Relaxed crystal structures

CaSn3Te4 (Pm-3m), relaxed in r2SCAN+rVV10:
{"group": "Pm-3m", "cell": {"a": 6.347}, "sites": [["Ca", "1a", 0, 0, 0], ["Sn", "3c", 0, 0.5, 0.5], ["Te", "1b", 0.5, 0.5, 0.5], ["Te", "3d", 0.5, 0, 0]]}

MgSn3Te4 (Pm-3m), relaxed in r2SCAN+rVV10:
{"group": "Pm-3m", "cell": {"a": 6.241}, "sites": [["Mg", "1a", 0, 0, 0], ["Sn", "3c", 0, 0.5, 0.5], ["Te", "1b", 0.5, 0.5, 0.5], ["Te", "3d", 0.5, 0, 0]]}

In4SnTe3 (I4/mcm), relaxed in r2SCAN+rVV10:
{"group": "I4/mcm", "cell": {"a": 8.69, "c": 12.648}, "sites": [["In", "16l", 0.1461, 0.6461, 0.1649], ["Sn", "4c", 0, 0, 0], ["Te", "4a", 0, 0, 0.25], ["Te", "8h", 0.3358, 0.8358, 0]]}

Sn2Sb2Te5 (C2/m), relaxed in r2SCAN+rVV10:
{"group": "I2/m", "cell": {"a": 9.82, "b": 6.209, "c": 9.695, "beta": 89.86}, "sites": [["Sn", "4i", 0.2015, 0, 0.4206], ["Sb", "4i", 0.5881, 0, 0.1985], ["Te", "4i", 0.303, 0, 0.0971], ["Te", "4i", 0.9033, 0, 0.288], ["Te", "2b", 0, 0.5, 0]]}

Sn2Sb2Te5 (P-3m1), relaxed in r2SCAN+rVV10:
{"group": "P-3m1", "cell": {"a": 4.369, "c": 35.169}, "sites": [["Sn", "1a", 0, 0, 0], ["Te", "2d", "1/3", "2/3", 0.0531], ["Sb", "2d", "1/3", "2/3", 0.8911], ["Te", "2c", 0, 0, 0.1557], ["Te", "2d", "1/3", "2/3", 0.2379], ["Sb", "2d", "1/3", "2/3", 0.7155], ["Te", "2c", 0, 0, 0.3404], ["Sn", "2d", "1/3", "2/3", 0.3928], ["Te", "2d", "1/3", "2/3", 0.5533], ["Sn", "1b", 0, 0, 0.5]]}
